Relaxed structures from a DFT study of the aqueous cleavage of the Si-N bond of Si(NHSiH3)2F-NHSiH3 (a cluster model of silicon nitride) by HO2⁻ (keeping its O-O bond); 3 further explicit waters

They can include metastable forms and fragments. Learned potentials proposed many of the starting structures.

The reactants' complex (1 F, 19 H, 3 N, 5 O and 4 Si atoms, charge -1, singlet), relaxed in B3LYP-D4 in a continuum of water:
32
pbc="F F F"
F -1.289 0.584 -2.41
Si -1.029 0.174 -0.851
N -2.485 -0.512 -0.282
Si -2.629 -1.914 0.727
N 0.241 -0.946 -0.788
Si 0.506 -2.369 -1.727
N -0.655 1.607 0.01
Si -1.736 2.427 1.097
O 1.59 0.879 1.856
O 2.253 -0.184 1.096
O 3.318 1.061 -0.886
O 1.445 -2.357 2.332
O 1.518 3.023 -1.421
H -3.364 -0.063 -0.547
H -4.026 -1.982 1.217
H -1.701 -1.832 1.884
H -2.315 -3.173 0.001
H 1 -0.705 -0.115
H 1.696 -2.243 -2.61
H -0.691 -2.598 -2.574
H 0.723 -3.559 -0.863
H 0.822 1.107 1.288
H -1.062 3.671 1.542
H -3.035 2.79 0.472
H -2.026 1.575 2.276
H 4.178 1.402 -0.601
H 2.203 2.323 -1.253
H 2.936 0.562 -0.077
H 1.757 -1.524 1.855
H 0.491 -2.385 2.171
H 1.318 2.952 -2.366
H 0.049 2.209 -0.451

The products' complex (1 F, 19 H, 3 N, 5 O and 4 Si atoms, charge -1, singlet), relaxed in B3LYP-D4 in a continuum of water:
32
pbc="F F F"
F -1.806 1.469 2.229
Si -0.345 1.143 1.345
N -1.277 0.278 0.132
Si -2.811 -0.466 0.444
N 0.347 0.289 2.691
Si 1.574 -0.916 2.591
N 1.601 -1.052 -1.906
Si 1.191 -2.707 -1.589
O 2.234 1.728 0.601
O 1.123 0.839 0.314
O -1.653 2.162 -1.987
O -0.351 0.2 -3.603
O -0.068 2.801 1.15
H -0.722 -0.214 -0.567
H -3.077 -1.405 -0.679
H -2.856 -1.249 1.707
H -3.916 0.523 0.482
H -0.212 0.27 3.542
H 1.324 -1.935 1.537
H 1.589 -1.631 3.899
H 2.943 -0.386 2.369
H 1.565 -0.404 -1.105
H 1.094 -3.417 -2.89
H 2.161 -3.455 -0.741
H -0.126 -2.724 -0.908
H -1.084 2.928 -1.818
H -1.562 1.599 -1.177
H 0.308 -0.229 -3.002
H -0.642 3.374 1.677
H -0.771 0.902 -3.062
H 2.465 -0.89 -2.426
H 1.762 2.575 0.75

An intermediate (1 F, 19 H, 3 N, 5 O and 4 Si atoms, charge -1, singlet), relaxed in B3LYP-D4 in a continuum of water:
32
pbc="F F F"
F 0.012 1.502 1.41
Si 0.643 0.334 0.231
N 0.437 1.545 -1.007
Si -0.277 3.095 -0.815
N 2.104 0.227 1.175
Si 2.516 1.152 2.561
N -0.719 -0.716 0.639
Si -1.607 -0.621 2.122
O 1.252 -0.771 -1.08
O 1.691 -2.065 -0.589
O -2.679 -0.14 -1.36
O -0.398 -3.579 -1.554
O -0.683 -1.261 -2.985
H 0.728 1.306 -1.953
H 0.468 4.009 0.092
H -1.685 3.055 -0.334
H -0.296 3.739 -2.16
H 2.816 -0.417 0.839
H 2.536 2.622 2.327
H 3.897 0.757 2.96
H 1.642 0.918 3.742
H -0.654 -1.664 0.268
H -2.418 -1.867 2.225
H -0.766 -0.545 3.346
H -2.55 0.524 2.147
H 0.985 -2.675 -0.923
H -2.806 0.816 -1.449
H -2.014 -0.243 -0.63
H -0.633 -2.86 -2.192
H -0.144 -4.336 -2.103
H -1.461 -0.83 -2.565
H 0.062 -1.012 -2.385

An intermediate (1 F, 19 H, 3 N, 5 O and 4 Si atoms, charge -1, singlet), relaxed in B3LYP-D4 in a continuum of water:
32
pbc="F F F"
F 0.909 -1.047 -1.856
Si 0.34 -0.513 -0.286
N -1.167 -1.298 -0.608
Si -1.538 -2.328 -1.943
N 1.758 -1.171 0.44
Si 3.048 -2.002 -0.343
N 0.548 1.246 -0.928
Si -0.836 1.94 -1.853
O -0.324 0.195 1.192
O 0.51 1.292 1.699
O -1.227 3.284 1.775
O -2.908 0.857 1.624
O 2.01 0.056 3.417
H -1.902 -1.2 0.09
H -2.913 -2.852 -1.712
H -0.628 -3.496 -2.065
H -1.545 -1.628 -3.253
H 1.87 -1.008 1.441
H 2.623 -3.249 -1.031
H 4.027 -2.385 0.711
H 3.777 -1.177 -1.344
H 0.703 1.748 -0.015
H -0.938 1.184 -3.116
H -0.525 3.361 -2.113
H -2.046 1.798 -1.027
H 1.405 0.567 2.778
H -0.526 2.562 1.764
H -2.048 2.761 1.753
H -1.963 0.604 1.441
H -3.324 0.879 0.75
H 1.414 1.329 -1.473
H 1.417 -0.305 4.091
